Relaxed structures: P63/mmc BN(0001) on Pmna PdP2O6(210)

12 cells of BN(0001) on 1 of PdP2O6(210), with [1-100] along [001]; the film is strained by +2.5% and −4.3% in the plane and +0.2% along its normal. The learned potential PET-MAD placed the film on the substrate, for up to three pairs of terminations. DFT then relaxed up to 6 Å on each side of the interface, with the rest of the substrate held and the rest of the film rigid, and the same atoms of each slab alone.

The interface (72 B, 72 N, 60 O, 20 P and 10 Pd atoms), relaxed in r2SCAN+rVV10:
234
Lattice="4.148 0 0 0 15.3867 0 0 0 50.4" pbc="T T F"
O 3.645 0.174 6.664
O 2.579 7.865 6.668
O 1.21 1.699 7.84
O 0.873 9.397 7.845
P 0.17 0.472 7.919
P 1.909 8.164 7.924
O 2.873 3.456 8.438
Pd 1.98 5.273 8.515
O 3.355 11.147 8.454
Pd 0.106 12.961 8.523
O 1.133 7.055 8.647
O 0.948 14.748 8.639
P 2.225 2.192 8.954
P 4.006 9.881 8.962
O 3.31 1.06 9.062
O 2.922 8.748 9.064
O 1.461 2.266 10.253
O 2.866 5.66 10.296
O 0.624 9.95 10.261
O 3.357 13.361 10.294
P 2.071 5.676 11.572
O 1.04 6.885 11.565
P 0.002 13.37 11.571
O 1.033 14.577 11.566
O 1.304 4.465 12
O 0.77 12.159 11.993
Pd 2.12 2.647 12.095
Pd 4.107 10.338 12.097
O 2.841 0.791 12.277
O 3.381 8.484 12.277
O 3.111 6.07 12.714
P 0 7.276 12.708
O 3.111 13.763 12.714
P 2.074 14.969 12.708
O 2.841 3.107 13.923
O 3.381 10.8 13.923
O 0.767 7.267 13.99
O 1.307 14.96 13.99
P 2.074 3.097 15.205
O 1.037 4.303 15.2
P 0 10.791 15.205
O 1.037 11.997 15.2
O 1.307 1.889 15.636
O 0.767 9.583 15.636
Pd 2.074 0.05 15.773
Pd 0 7.743 15.773
O 3.381 5.903 15.91
O 2.841 13.596 15.91
O 3.111 3.489 16.346
P 0 4.695 16.34
O 3.111 11.182 16.346
P 2.074 12.389 16.34
O 2.841 0.526 17.555
O 0.767 4.686 17.623
O 3.381 8.219 17.555
O 1.307 12.379 17.623
P 2.074 0.516 18.838
O 1.037 1.723 18.832
P 0 8.21 18.838
O 1.037 9.416 18.832
O 0.764 7.004 19.287
O 1.306 14.698 19.281
Pd 0.024 5.146 19.422
Pd 2.047 12.841 19.422
O 3.362 3.327 19.502
O 2.858 11.023 19.499
O 3.112 0.916 19.987
P 4.136 2.13 19.953
O 3.107 8.611 19.983
P 2.084 9.826 19.955
O 0.788 2.183 21.229
O 1.283 9.882 21.228
O 3.459 5.504 21.256
O 2.752 13.203 21.257
O 1.17 6.75 22.387
O 0.895 14.446 22.391
P 0.08 5.618 22.541
P 1.982 13.314 22.541
O 3.253 0.766 22.882
O 2.959 8.459 22.87
Pd 4.067 2.555 22.991
Pd 2.146 10.249 22.993
O 0.742 4.381 23.108
O 1.319 12.079 23.11
P 2.159 7.343 23.534
P 4.051 15.032 23.54
O 3.214 6.133 23.652
O 2.995 13.823 23.656
O 1.436 7.611 24.77
O 0.625 15.289 24.78
B 2.223 1.009 27.328
B 0.151 2.291 27.329
N 2.89 2.297 27.272
N 0.819 3.577 27.302
B 2.225 3.582 27.288
B 0.154 4.865 27.317
N 2.896 4.861 27.294
B 2.224 6.144 27.332
B 2.225 8.703 27.332
B 0.152 9.984 27.317
N 2.892 9.99 27.269
N 0.82 11.269 27.297
B 2.225 11.274 27.283
B 0.152 12.556 27.31
N 2.893 12.555 27.285
B 2.22 13.838 27.314
B 0.149 15.122 27.339
N 2.891 15.117 27.321
N 0.821 1.018 27.404
N 0.819 6.144 27.366
B 0.15 7.427 27.361
N 2.894 7.423 27.361
N 0.822 8.71 27.396
N 0.816 13.835 27.358
B 0.972 0.995 30.581
N 2.378 0.993 30.584
N 0.301 2.277 30.585
B 3.044 2.276 30.582
B 0.97 3.558 30.583
N 2.375 3.558 30.581
N 0.301 4.841 30.587
B 3.043 4.841 30.584
B 0.968 6.124 30.586
N 2.374 6.123 30.59
N 0.299 7.405 30.594
B 3.042 7.406 30.587
B 0.967 8.687 30.585
N 2.373 8.687 30.59
N 0.3 9.971 30.586
B 3.043 9.968 30.583
B 0.972 11.251 30.58
N 2.377 11.252 30.578
N 0.303 12.532 30.582
B 3.045 12.535 30.578
B 0.971 13.816 30.58
N 2.376 13.817 30.582
N 0.305 15.099 30.588
B 3.047 15.098 30.581
N 0.774 1.002 33.803
B 2.179 1.002 33.804
B 0.105 2.284 33.804
N 2.848 2.284 33.803
N 0.774 3.566 33.803
B 2.179 3.566 33.804
B 0.105 4.848 33.804
N 2.848 4.848 33.803
N 0.774 6.13 33.803
B 2.179 6.131 33.804
B 0.105 7.413 33.804
N 2.848 7.413 33.803
N 0.774 8.695 33.803
B 2.179 8.695 33.804
B 0.105 9.977 33.804
N 2.848 9.977 33.803
N 0.774 11.259 33.803
B 2.179 11.26 33.804
B 0.105 12.542 33.804
N 2.848 12.542 33.803
N 0.774 13.824 33.803
B 2.179 13.824 33.804
B 0.105 15.106 33.804
N 2.848 15.106 33.803
B 0.778 1.003 37.047
N 2.184 1.003 37.047
N 0.11 2.285 37.047
B 2.852 2.285 37.047
B 0.778 3.567 37.047
N 2.184 3.567 37.047
N 0.11 4.85 37.047
B 2.852 4.85 37.047
B 0.778 6.132 37.047
N 2.184 6.132 37.047
N 0.11 7.414 37.047
B 2.852 7.414 37.047
B 0.778 8.696 37.047
N 2.184 8.696 37.047
N 0.11 9.978 37.047
B 2.852 9.979 37.047
B 0.778 11.261 37.047
N 2.184 11.261 37.047
N 0.11 12.543 37.047
B 2.852 12.543 37.047
B 0.778 13.825 37.047
N 2.184 13.825 37.047
N 0.11 15.107 37.047
B 2.852 15.108 37.047
N 0.738 0.991 40.378
B 2.144 0.991 40.378
B 0.07 2.273 40.378
N 2.812 2.273 40.378
N 0.738 3.555 40.378
B 2.144 3.555 40.378
B 0.07 4.838 40.378
N 2.812 4.838 40.378
N 0.738 6.12 40.378
B 2.144 6.12 40.378
B 0.07 7.402 40.378
N 2.812 7.402 40.378
N 0.738 8.684 40.378
B 2.144 8.684 40.378
B 0.07 9.967 40.378
N 2.812 9.966 40.378
N 0.738 11.249 40.378
B 2.144 11.249 40.378
B 0.07 12.531 40.378
N 2.812 12.531 40.378
N 0.738 13.813 40.378
B 2.144 13.813 40.378
B 0.07 15.095 40.378
N 2.812 15.095 40.378
B 0.814 0.99 43.712
N 2.219 0.99 43.711
N 0.145 2.272 43.711
B 2.888 2.272 43.712
B 0.814 3.554 43.712
N 2.219 3.554 43.711
N 0.145 4.836 43.711
B 2.888 4.837 43.712
B 0.814 6.119 43.712
N 2.219 6.119 43.711
N 0.145 7.401 43.711
B 2.888 7.401 43.712
B 0.814 8.683 43.712
N 2.219 8.683 43.711
N 0.145 9.965 43.711
B 2.888 9.966 43.712
B 0.814 11.248 43.712
N 2.219 11.248 43.711
N 0.145 12.53 43.711
B 2.888 12.53 43.712
B 0.814 13.812 43.712
N 2.219 13.812 43.711
N 0.145 15.094 43.711
B 2.888 15.094 43.712

The strained slab of P63/mmc BN(0001) alone (72 B and 72 N atoms), relaxed in r2SCAN+rVV10:
144
Lattice="4.148 0 0 0 15.3867 0 0 0 30.24" pbc="T T F"
N 0.807 0.977 6.834
B 2.212 0.977 6.833
B 0.138 2.259 6.833
N 2.881 2.259 6.834
N 0.807 3.542 6.834
B 2.212 3.542 6.833
B 0.138 4.824 6.833
N 2.881 4.824 6.834
N 0.807 6.106 6.834
B 2.212 6.106 6.833
B 0.138 7.388 6.833
N 2.881 7.388 6.834
N 0.807 8.671 6.834
B 2.212 8.671 6.833
B 0.139 9.953 6.833
N 2.881 9.953 6.834
N 0.807 11.235 6.834
B 2.212 11.235 6.833
B 0.138 12.517 6.833
N 2.881 12.517 6.834
N 0.807 13.799 6.834
B 2.212 13.799 6.833
B 0.138 15.082 6.832
N 2.881 15.081 6.834
B 0.858 1.005 10.16
N 2.264 1.005 10.159
N 0.189 2.287 10.159
B 2.932 2.287 10.16
B 0.858 3.569 10.16
N 2.264 3.569 10.159
N 0.189 4.852 10.159
B 2.932 4.852 10.16
B 0.858 6.134 10.16
N 2.264 6.134 10.159
N 0.19 7.416 10.159
B 2.932 7.416 10.161
B 0.858 8.698 10.161
N 2.263 8.698 10.159
N 0.19 9.98 10.159
B 2.932 9.98 10.16
B 0.858 11.262 10.16
N 2.263 11.262 10.159
N 0.189 12.544 10.159
B 2.932 12.545 10.161
B 0.858 13.827 10.16
N 2.263 13.827 10.159
N 0.189 15.109 10.16
B 2.932 15.109 10.16
N 0.822 1.008 13.498
B 2.227 1.008 13.499
B 0.153 2.29 13.499
N 2.896 2.29 13.498
N 0.822 3.572 13.498
B 2.227 3.572 13.499
B 0.153 4.855 13.499
N 2.896 4.854 13.498
N 0.822 6.137 13.498
B 2.227 6.137 13.499
B 0.153 7.419 13.499
N 2.896 7.419 13.498
N 0.822 8.701 13.498
B 2.227 8.701 13.499
B 0.153 9.984 13.499
N 2.896 9.983 13.498
N 0.822 11.266 13.498
B 2.227 11.266 13.499
B 0.153 12.548 13.499
N 2.896 12.548 13.498
N 0.822 13.83 13.498
B 2.227 13.83 13.499
B 0.153 15.113 13.499
N 2.896 15.112 13.498
B 0.826 1.009 16.743
N 2.232 1.009 16.742
N 0.158 2.291 16.742
B 2.9 2.292 16.743
B 0.826 3.574 16.743
N 2.232 3.574 16.742
N 0.158 4.856 16.742
B 2.9 4.856 16.743
B 0.826 6.138 16.743
N 2.232 6.138 16.742
N 0.158 7.42 16.742
B 2.9 7.42 16.743
B 0.826 8.703 16.743
N 2.232 8.703 16.742
N 0.158 9.985 16.742
B 2.9 9.985 16.743
B 0.826 11.267 16.743
N 2.232 11.267 16.742
N 0.158 12.549 16.742
B 2.9 12.549 16.743
B 0.826 13.832 16.743
N 2.232 13.831 16.742
N 0.158 15.114 16.742
B 2.9 15.114 16.743
N 0.786 0.997 20.074
B 2.192 0.997 20.073
B 0.118 2.28 20.073
N 2.86 2.279 20.074
N 0.786 3.562 20.074
B 2.192 3.562 20.073
B 0.118 4.844 20.073
N 2.86 4.844 20.074
N 0.786 6.126 20.074
B 2.192 6.126 20.073
B 0.118 7.408 20.073
N 2.86 7.408 20.074
N 0.786 8.691 20.074
B 2.192 8.691 20.073
B 0.118 9.973 20.073
N 2.86 9.973 20.074
N 0.786 11.255 20.074
B 2.192 11.255 20.073
B 0.118 12.537 20.073
N 2.86 12.537 20.074
N 0.786 13.819 20.074
B 2.192 13.82 20.073
B 0.118 15.102 20.073
N 2.86 15.102 20.074
B 0.862 0.996 23.408
N 2.267 0.996 23.406
N 0.193 2.278 23.406
B 2.936 2.279 23.408
B 0.862 3.561 23.408
N 2.267 3.56 23.406
N 0.193 4.843 23.406
B 2.936 4.843 23.408
B 0.862 6.125 23.408
N 2.267 6.125 23.406
N 0.193 7.407 23.406
B 2.936 7.407 23.408
B 0.862 8.69 23.408
N 2.267 8.689 23.406
N 0.193 9.972 23.406
B 2.936 9.972 23.408
B 0.862 11.254 23.408
N 2.267 11.254 23.406
N 0.193 12.536 23.406
B 2.936 12.536 23.408
B 0.862 13.819 23.408
N 2.267 13.818 23.406
N 0.193 15.101 23.406
B 2.936 15.101 23.408
